Relaxed surfaces of Sc2TeO2 (I4/mmm)

Miller indices refer to the conventional cell with roughly a = 3.7 Å, c = 12.0 Å. A slab's termination, or an adsorbate's site, needn't be the most stable one. Unless it was free, the lattice is the bulk crystal's, which may come from another functional.

A (001) slab (12 O, 12 Sc and 6 Te atoms), relaxed in r2SCAN:
30
Lattice="5.2502 0 0 0 5.2502 0 0 0 32.5646" pbc="T T F"
Te 0 0 7.572
Sc 2.625 0 9.441
Sc 0 2.625 9.441
O 1.339 1.339 10.396
O 3.911 1.339 10.396
O 1.339 3.911 10.396
O 3.911 3.911 10.396
Sc 0 0 11.293
Sc 2.625 2.625 11.429
Te 2.625 0 13.34
Te 0 2.625 13.339
Sc 0 0 15.305
Sc 2.625 2.625 15.317
O 1.312 1.313 16.282
O 3.938 1.313 16.282
O 1.312 3.938 16.282
O 3.938 3.938 16.282
Sc 2.625 0 17.247
Sc 0 2.625 17.26
Te 0 0 19.226
Te 2.625 2.625 19.225
Sc 2.625 0 21.136
Sc 0 2.625 21.271
O 1.339 1.286 22.169
O 3.911 1.286 22.169
O 1.339 3.964 22.169
O 3.911 3.964 22.169
Sc 0 0 23.123
Sc 2.625 2.625 23.123
Te 0 2.625 24.993

A (215) slab (16 O, 16 Sc and 8 Te atoms), relaxed in r2SCAN with the first 16 atoms held:
40
Lattice="8.3013 0 0 -4.1506 7.2041 0 0 0 25.3153" pbc="T T F"
Te 3.321 3.826 10.622
O 2.49 0.463 10.961
Sc 0.83 1.735 11.08
Sc 2.49 6.874 11.521
O 4.981 0.942 11.64
Te 0 4.783 11.979
O 7.471 1.42 12.318
Sc 5.811 2.692 12.437
Sc 3.321 0.626 12.878
O 1.66 1.898 12.997
Te 4.981 5.739 13.336
O 4.151 2.376 13.675
Sc 2.49 3.649 13.794
Sc 0 1.583 14.235
O 6.641 2.855 14.354
Te 1.66 6.696 14.693
Te 5.478 1.955 7.397
O 2.246 5.414 7.534
Sc 3.704 4.1 7.776
Te 1.135 2.196 8.11
O 4.736 5.69 8.24
Sc 3.2 7.071 8.347
Sc 0.787 5.055 8.851
O -0.821 6.181 8.921
Sc 4.093 0.727 9.673
O 1.641 6.729 9.672
Sc -2.548 6.024 9.94
O 8.239 0.052 10.267
O 0.893 3.266 15.049
Sc -0.773 4.498 15.375
Sc 5.038 2.591 15.643
O 3.34 3.793 15.644
O -2.5 4.341 16.394
Sc 4.193 5.467 16.465
Sc 1.78 3.451 16.968
O 0.245 4.832 17.076
Te -0.305 1.122 17.205
Sc 1.276 6.422 17.54
O 2.735 5.108 17.782
Te 3.654 1.363 17.919

A (101) slab (16 O, 16 Sc and 8 Te atoms), relaxed in r2SCAN with the first 18 atoms held:
40
Lattice="6.4469 0 0 2.1378 7.1105 0 0 0 29.0627" pbc="T T F"
O 2.155 1.291 11.876
O 3.223 4.846 11.876
Sc 3.576 2.801 12.168
Sc 4.645 6.357 12.168
Sc 0.733 1.718 13.354
Sc 1.802 5.273 13.354
O 2.155 3.229 13.646
O 3.223 6.784 13.646
Te 4.309 0.643 14.531
Te 5.378 4.198 14.531
O 1.086 1.612 15.417
O 2.155 5.167 15.417
Sc 2.507 3.123 15.709
Sc 3.576 6.678 15.709
Sc 6.111 2.039 16.895
Sc 7.18 5.595 16.895
O 1.086 3.55 17.187
O 2.155 7.105 17.187
Te 8.375 7.067 7.639
O 3.141 1.009 8.337
O 4.37 4.445 8.255
Sc 5.6 6.115 8.531
Sc 4.571 2.411 8.68
Sc 2.985 4.944 9.712
Sc 1.786 1.343 9.787
O 3.249 2.901 10.105
O 4.353 6.434 10.118
Te 6.67 3.904 10.373
Te 5.354 0.479 11.239
Te 4.333 4.362 17.824
Te 3.017 0.937 18.69
O 7.472 5.517 18.945
O 6.438 1.939 18.957
Sc 1.454 3.497 19.276
Sc 2.393 7.007 19.351
Sc 5.116 2.43 20.383
Sc 6.225 5.837 20.532
O 6.546 3.832 20.726
O 5.317 0.396 20.807
Te 3.45 4.884 21.424

A (101) slab (24 O, 24 Sc and 12 Te atoms), relaxed in r2SCAN with the first 18 atoms held:
60
Lattice="6.4469 0 0 2.1378 7.1105 0 0 0 36.1441" pbc="T T F"
O 1.086 1.612 15.417
O 2.155 5.167 15.417
Sc 2.507 3.123 15.709
Sc 3.576 6.678 15.709
Sc 6.111 2.039 16.895
Sc 7.18 5.595 16.895
O 1.086 3.55 17.187
O 2.155 7.105 17.187
Te 3.24 0.964 18.072
Te 4.309 4.519 18.072
O 6.464 1.933 18.957
O 7.532 5.489 18.957
Sc 1.438 3.444 19.249
Sc 2.507 6.999 19.249
Sc 5.042 2.361 20.436
Sc 6.111 5.916 20.436
O 5.395 0.316 20.728
O 6.464 3.872 20.728
Te 6.173 0.025 7.576
O 4.263 4.488 8.119
O 3.082 1.03 8.219
Sc 5.531 6.132 8.406
Sc 4.501 2.464 8.521
Sc 2.923 4.969 9.613
Sc 1.744 1.358 9.673
O 3.228 2.905 10.003
O 4.316 6.455 10.014
Te 6.643 3.879 10.101
Te 5.29 0.418 11.304
O 2.088 1.303 11.808
O 3.194 4.872 11.759
Sc 3.514 2.813 12.051
Sc 4.615 6.384 12.073
Sc 0.756 1.689 13.345
Sc 1.858 5.28 13.322
O 2.192 3.227 13.606
O 3.275 6.763 13.653
Te 5.518 4.153 14.018
Te 4.238 0.645 14.792
Te 3.311 4.839 21.352
Te 2.031 1.33 22.126
O 5.358 2.256 22.538
O 6.412 5.831 22.491
Sc 5.692 0.203 22.822
Sc 6.793 3.794 22.799
Sc 4.035 2.671 24.093
Sc 5.072 6.21 24.071
O 5.461 4.181 24.336
O 4.355 0.611 24.386
Te 2.259 5.065 24.84
Te 0.906 1.605 26.043
O 4.322 2.578 26.141
O 5.371 6.139 26.13
Sc 4.627 0.514 26.531
Sc 5.806 4.125 26.471
Sc 3.048 3.019 27.623
Sc 4.156 6.462 27.738
O 4.467 4.454 27.925
O 3.286 0.996 28.025
Te 7.823 5.458 28.568

A (105) slab (24 O, 24 Sc and 12 Te atoms), relaxed in r2SCAN with the first 22 atoms held:
60
Lattice="7.4249 0 0 -1.8562 10.9914 0 0 0 26.8328" pbc="T T F"
Te 1.856 4.722 11.428
Te 5.569 4.722 11.428
O 0 9.434 11.925
O 3.712 9.434 11.925
Sc 0 7.346 12.099
Sc 3.712 7.346 12.099
Sc 1.856 9.954 12.745
Sc 5.569 9.954 12.745
O 1.856 7.866 12.919
O 5.569 7.866 12.919
Te 1.856 1.587 13.416
Te 5.569 1.587 13.416
O 0 6.299 13.914
O 3.712 6.299 13.914
Sc 0 4.211 14.088
Sc 3.712 4.211 14.088
Sc 1.856 6.819 14.734
Sc 5.569 6.819 14.734
O 1.856 4.732 14.908
O 5.569 4.732 14.908
Te 0 9.444 15.405
Te 3.712 9.444 15.405
Te 0.07 1.077 6.694
O 5.634 4.768 7.969
O 1.852 4.841 8.063
Sc 5.756 2.738 8.203
Sc 1.721 2.789 8.247
O 3.741 3.059 8.77
Sc 3.776 5.144 8.773
Sc -0.009 5.347 8.83
Te 1.743 8.352 8.995
O 0.003 3.313 9.183
Te 5.444 7.756 9.478
O 1.864 1.539 9.909
O 5.582 1.499 9.874
Sc 0.02 10.41 10.137
Sc 3.695 10.365 10.123
Sc 3.74 2.071 10.669
Sc -0.006 2.01 10.818
O 3.719 0.027 10.931
O 5.565 10.938 10.889
O 3.705 3.147 15.902
O 0.003 3.227 15.943
Sc 0.006 1.164 16.015
Sc 3.685 1.103 16.164
Sc 1.873 3.801 16.71
Sc 5.549 3.755 16.696
O 5.561 1.635 16.923
O 1.843 1.675 16.959
Te 0.125 6.409 17.355
O 5.565 10.852 17.65
Te 3.826 5.813 17.838
Sc 5.577 8.818 18.003
O 3.684 0.115 18.063
Sc 1.793 9.021 18.06
Sc 1.669 0.436 18.63
Sc 5.704 0.385 18.586
O 3.717 9.324 18.769
O -0.066 9.397 18.864
Te -0.07 2.097 20.139
